Relaxed structures: Fm-3m RbF(100) on Pnma SrSnO3(010)

2 cells of RbF(100) on 1 of SrSnO3(010), with [010] along [001]; the film is strained by +2.3% and +2.3% in the plane and −0.7% along its normal. The learned potential PET-MAD placed the film on the substrate, for up to three pairs of terminations. DFT then relaxed up to 6 Å on each side of the interface, with the rest of the substrate held and the rest of the film rigid, and the same atoms of each slab alone.

The interface (14 F, 30 O, 14 Rb, 10 Sn and 10 Sr atoms), relaxed in r2SCAN+rVV10:
78
Lattice="5.7181 0 0 0 5.7189 0 0 0 50.4" pbc="T T F"
O 0.296 0.087 6.689
O 2.564 2.946 6.69
Sr 0.093 2.667 6.865
Sr 2.773 5.524 6.865
O 4.036 1.17 8.489
O 4.541 4.031 8.486
Sn 2.87 2.846 8.703
Sn 5.71 5.705 8.702
O 1.186 1.665 8.982
O 1.673 4.523 8.981
O 3.232 2.777 10.732
O 5.347 5.635 10.732
Sr 2.837 0.162 10.76
Sr 0.024 3.024 10.76
O 1.242 1.615 12.472
O 1.617 4.475 12.472
Sn 0 0 12.754
Sn 2.859 2.859 12.754
O 4.101 1.244 13.036
O 4.476 4.103 13.036
O 0.38 0.071 14.774
Sr 5.689 2.712 14.774
O 2.479 2.93 14.774
Sr 2.888 5.571 14.774
O 4.101 1.244 16.512
O 4.476 4.103 16.512
Sn 0 0 16.794
Sn 2.859 2.859 16.794
O 1.242 1.615 17.076
O 1.617 4.475 17.076
Sr 2.83 0.148 18.814
O 3.24 2.789 18.814
Sr 0.029 3.007 18.814
O 5.338 5.648 18.814
O 1.228 1.63 20.57
O 1.631 4.489 20.57
Sn 5.71 0.003 20.825
Sn 2.867 2.862 20.825
O 4.081 1.223 21.109
O 4.496 4.082 21.109
O 0.33 0.039 22.839
O 2.53 2.898 22.839
Sr 5.708 2.756 22.897
Sr 2.869 5.615 22.897
O 4.239 1.353 24.685
O 4.338 4.213 24.685
Sn 2.837 2.828 24.843
Sn 0.022 5.687 24.843
O 1.377 1.454 25.037
O 1.482 4.314 25.036
Rb 0.019 2.849 27.011
F 2.976 2.837 26.985
Rb 2.841 5.709 27.011
F 5.602 5.697 26.985
F 0.021 2.83 29.838
Rb 2.875 2.832 29.803
F 2.849 5.69 29.838
Rb 5.712 5.691 29.803
Rb 0.007 2.828 32.58
F 2.866 2.828 32.58
F 0.007 5.688 32.58
Rb 2.866 5.688 32.58
F 0.007 2.828 35.355
Rb 2.866 2.828 35.355
Rb 0.007 5.688 35.355
F 2.866 5.688 35.355
Rb 0.007 2.828 38.129
F 2.866 2.828 38.129
F 0.007 5.688 38.129
Rb 2.866 5.688 38.129
F 0.003 2.83 40.932
Rb 2.877 2.837 40.903
Rb 0.018 5.697 40.903
F 2.862 5.689 40.932
F 2.865 2.826 43.634
F 0.006 5.686 43.634
Rb 0.007 2.829 43.682
Rb 2.866 5.688 43.682

The strained slab of Fm-3m RbF(100) alone (14 F and 14 Rb atoms), relaxed in r2SCAN+rVV10:
28
Lattice="5.7181 0 0 0 5.7189 0 0 0 30.24" pbc="T T F"
Rb 0.015 2.816 6.791
F 2.874 2.815 6.841
F 0.015 5.675 6.841
Rb 2.874 5.675 6.791
F 0.014 2.816 9.547
F 2.873 5.676 9.547
Rb 2.875 2.816 9.577
Rb 0.016 5.675 9.577
Rb 0.017 2.815 12.347
F 2.876 2.815 12.347
F 0.017 5.674 12.347
Rb 2.876 5.674 12.347
F 0.017 2.815 15.122
Rb 2.876 2.815 15.122
Rb 0.017 5.674 15.122
F 2.876 5.674 15.122
Rb 0.017 2.815 17.896
F 2.876 2.815 17.896
F 0.017 5.674 17.896
Rb 2.876 5.674 17.896
F 0.013 2.817 20.699
Rb 2.886 2.824 20.67
Rb 0.027 5.683 20.67
F 2.872 5.676 20.699
Rb 0.017 2.815 23.449
F 2.875 2.813 23.401
F 0.016 5.672 23.401
Rb 2.876 5.675 23.449

The interface (14 F, 30 O, 14 Rb, 10 Sn and 10 Sr atoms), relaxed in r2SCAN+rVV10:
78
Lattice="5.7181 0 0 0 5.7189 0 0 0 51.2" pbc="T T F"
O 1.213 1.623 6.778
O 1.645 4.479 6.792
Sn 2.814 2.834 7.03
Sn 0.049 5.696 7.033
O 4.166 1.301 7.233
O 4.414 4.16 7.232
O 0.363 0.06 9.029
Sr 5.685 2.729 8.955
O 2.499 2.912 9.027
Sr 2.895 5.586 8.955
O 4.093 1.233 10.749
O 4.484 4.094 10.746
Sn 5.715 0 11.04
Sn 2.863 2.859 11.041
O 1.242 1.615 11.316
O 1.617 4.475 11.316
Sr 2.83 0.148 13.055
O 3.24 2.789 13.055
Sr 0.029 3.007 13.055
O 5.338 5.648 13.055
O 1.242 1.615 14.793
O 1.617 4.475 14.793
Sn 0 0 15.075
Sn 2.859 2.859 15.075
O 4.101 1.244 15.357
O 4.476 4.103 15.357
O 0.38 0.071 17.095
Sr 5.689 2.712 17.095
O 2.479 2.93 17.095
Sr 2.888 5.571 17.095
O 4.101 1.244 18.833
O 4.476 4.103 18.833
Sn 0 0 19.115
Sn 2.859 2.859 19.115
O 1.242 1.615 19.397
O 1.617 4.475 19.397
Sr 2.835 0.154 21.116
O 3.23 2.782 21.133
Sr 0.024 3.014 21.116
O 5.348 5.642 21.133
O 1.213 1.641 22.89
O 1.647 4.5 22.89
Sn 2.867 2.852 23.16
Sn 5.711 5.711 23.16
O 4.064 1.202 23.388
O 4.513 4.061 23.388
Sr 0.066 2.695 25.026
Sr 2.794 5.554 25.026
O 0.283 0.072 25.178
O 2.577 2.932 25.178
F 5.669 2.747 27.588
F 2.91 5.606 27.588
Rb 2.836 2.732 27.778
Rb 0.024 5.592 27.778
Rb 5.715 2.741 30.487
Rb 2.874 5.6 30.487
F 2.855 2.743 30.557
F 0.017 5.602 30.557
F 0.011 2.738 33.282
Rb 2.87 2.738 33.282
Rb 0.011 5.598 33.282
F 2.87 5.598 33.282
Rb 0.011 2.738 36.057
F 2.87 2.738 36.057
F 0.011 5.598 36.057
Rb 2.87 5.598 36.057
F 0.011 2.738 38.832
Rb 2.87 2.738 38.832
Rb 0.011 5.598 38.832
F 2.87 5.598 38.832
Rb 0.021 2.747 41.605
F 2.866 2.74 41.634
F 0.007 5.599 41.634
Rb 2.881 5.606 41.605
F 0.01 2.736 44.336
F 2.869 5.596 44.336
Rb 2.87 2.739 44.384
Rb 0.011 5.598 44.384
